Relaxed crystal structures

Y2ZrN3 (P63/mmc), relaxed in r2SCAN:
{"group": "P6_3/mmc", "cell": {"a": 3.348, "c": 16.88}, "sites": [["Zr", "2b", 0, 0, 0.25], ["Y", "4f", "1/3", "2/3", 0.0846], ["N", "4f", "2/3", "1/3", 0.1697], ["N", "2a", 0, 0, 0]]}

Sc2ZrN3 (P63/mmc), relaxed in r2SCAN:
{"group": "P6_3/mmc", "cell": {"a": 3.176, "c": 15.924}, "sites": [["Zr", "2b", 0, 0, 0.25], ["Sc", "4f", "1/3", "2/3", 0.0812], ["N", "4f", "2/3", "1/3", 0.1627], ["N", "2a", 0, 0, 0]]}

Lu2ZrN3 (P63/mmc), relaxed in r2SCAN:
{"group": "P6_3/mmc", "cell": {"a": 3.28, "c": 16.488}, "sites": [["Zr", "2b", 0, 0, 0.25], ["Lu", "4f", "1/3", "2/3", 0.0834], ["N", "4f", "2/3", "1/3", 0.1664], ["N", "2a", 0, 0, 0]]}

Y2O3 (Ia-3), no spin, relaxed in r2SCAN:
{"group": "Ia-3", "cell": {"a": 10.611}, "sites": [["Y", "8b", 0.25, 0.25, 0.25], ["Y", "24d", 0.9674, 0, 0.25], ["O", "48e", 0.3908, 0.1517, 0.3799]]}

Y5ZrN6 (P63/mmc), relaxed in r2SCAN:
{"group": "P6_3/mmc", "cell": {"a": 3.403, "c": 33.851}, "sites": [["Zr", "2b", 0, 0, 0.25], ["Y", "2a", 0, 0, 0], ["Y", "4f", "2/3", "1/3", 0.0841], ["Y", "4f", "1/3", "2/3", 0.168], ["N", "4f", "1/3", "2/3", 0.0421], ["N", "4e", 0, 0, 0.1263], ["N", "4f", "2/3", "1/3", 0.2101]]}

Sm5ZrN6 (P63/mmc), relaxed in r2SCAN:
{"group": "P6_3/mmc", "cell": {"a": 3.491, "c": 34.855}, "sites": [["Zr", "2b", 0, 0, 0.25], ["Sm", "2a", 0, 0, 0], ["Sm", "4f", "2/3", "1/3", 0.0847], ["Sm", "4f", "1/3", "2/3", 0.1691], ["N", "4f", "1/3", "2/3", 0.0424], ["N", "4e", 0, 0, 0.1273], ["N", "4f", "2/3", "1/3", 0.2118]]}

Tb5ZrN6 (P63/mmc), relaxed in r2SCAN:
{"group": "P6_3/mmc", "cell": {"a": 3.421, "c": 34.046}, "sites": [["Zr", "2b", 0, 0, 0.25], ["Tb", "2a", 0, 0, 0], ["Tb", "4f", "2/3", "1/3", 0.0842], ["Tb", "4f", "1/3", "2/3", 0.1682], ["N", "4f", "1/3", "2/3", 0.0422], ["N", "4e", 0, 0, 0.1266], ["N", "4f", "2/3", "1/3", 0.2105]]}

Tb4Zr2N5 (R-3m), relaxed in r2SCAN:
{"group": "R-3m", "cell": {"a": 3.414, "c": 49.988}, "sites": [["Zr", "6c", 0, 0, 0.1937], ["Tb", "6c", 0, 0, 0.3618], ["Tb", "6c", 0, 0, 0.0853], ["N", "3a", 0, 0, 0], ["N", "6c", 0, 0, 0.2755], ["N", "6c", 0, 0, 0.4498]]}

Tb5ZrN6 (C2/m), relaxed in r2SCAN:
{"group": "C2/m", "cell": {"a": 5.949, "b": 10.302, "c": 5.943, "beta": 109.48}, "sites": [["Tb", "2a", 0, 0, 0], ["Tb", "4g", 0, 0.334, 0], ["Tb", "4h", 0, 0.1667, 0.5], ["Zr", "2d", 0, 0.5, 0.5], ["N", "4i", 0.2621, 0, 0.7419], ["N", "8j", 0.2395, 0.3409, 0.7408]]}

Tb5ZrN6 (C2/m), relaxed in r2SCAN:
{"group": "C2/m", "cell": {"a": 17.847, "b": 3.427, "c": 5.951, "beta": 109.34}, "sites": [["Zr", "2a", 0, 0, 0], ["Tb", "2d", 0, 0.5, 0.5], ["Tb", "4i", 0.3341, 0, -0.0006], ["Tb", "4i", 0.1663, 0, 0.4988], ["N", "4i", 0.0793, 0, 0.7619], ["N", "4i", 0.4235, 0, 0.7691], ["N", "4i", 0.2513, 0, 0.2559]]}

Tb4Zr2N5 (C2/m), relaxed in r2SCAN:
{"group": "C2/m", "cell": {"a": 5.94, "b": 10.17, "c": 5.943, "beta": 111.33}, "sites": [["Zr", "4i", 0.2293, 0, 0.7675], ["Tb", "8j", 0.2519, 0.3264, 0.751], ["N", "2a", 0, 0, 0], ["N", "4g", 0, 0.3433, 0], ["N", "4h", 0, 0.1529, 0.5]]}

Tb4Zr2N5 (P-3m1), relaxed in r2SCAN:
{"group": "P-3m1", "cell": {"a": 3.412, "c": 16.726}, "sites": [["Zr", "2d", "2/3", "1/3", 0.4161], ["Tb", "2d", "1/3", "2/3", 0.0853], ["Tb", "2c", 0, 0, 0.2549], ["N", "1a", 0, 0, 0], ["N", "2d", "2/3", "1/3", 0.1726], ["N", "2d", "1/3", "2/3", 0.3491]]}

Tb6N5 (P-3m1), no spin, relaxed in r2SCAN:
{"group": "P-3m1", "cell": {"a": 3.497, "c": 17.289}, "sites": [["Tb", "2d", "2/3", "1/3", 0.4033], ["Tb", "2d", "1/3", "2/3", 0.0805], ["Tb", "2c", 0, 0, 0.2415], ["N", "1a", 0, 0, 0], ["N", "2d", "2/3", "1/3", 0.1664], ["N", "2d", "1/3", "2/3", 0.3342]]}

Tb6N5 (R-3m), no spin, relaxed in r2SCAN:
{"group": "R-3m", "cell": {"a": 3.491, "c": 52.099}, "sites": [["Tb", "6c", 0, 0, 0.1992], ["Tb", "6c", 0, 0, 0.3601], ["Tb", "6c", 0, 0, 0.0803], ["N", "3a", 0, 0, 0], ["N", "6c", 0, 0, 0.2781], ["N", "6c", 0, 0, 0.4442]]}

Tb4Zr2N5 (P-3m1), relaxed in r2SCAN:
{"group": "P-3m1", "cell": {"a": 3.387, "c": 16.9}, "sites": [["Tb", "2d", "2/3", "1/3", 0.404], ["Tb", "2d", "1/3", "2/3", 0.0845], ["Zr", "2c", 0, 0, 0.2474], ["N", "1a", 0, 0, 0], ["N", "2d", "2/3", "1/3", 0.1718], ["N", "2d", "1/3", "2/3", 0.3208]]}

Tb4Zr2N5 (P3m1), relaxed in r2SCAN:
{"group": "P3m1", "cell": {"a": 3.386, "c": 16.903}, "sites": [["Tb", "1a", 0, 0, 0], ["N", "1b", "1/3", "2/3", 0.0751], ["Tb", "1c", "2/3", "1/3", 0.1652], ["N", "1a", 0, 0, 0.2527], ["Zr", "1b", "1/3", "2/3", 0.3244], ["N", "1c", "2/3", "1/3", 0.4002], ["Tb", "1a", 0, 0, 0.4883], ["N", "1b", "1/3", "2/3", 0.5728], ["Zr", "1c", "2/3", "1/3", 0.6495], ["N", "1a", 0, 0, 0.7226], ["Tb", "1b", "1/3", "2/3", 0.8048]]}
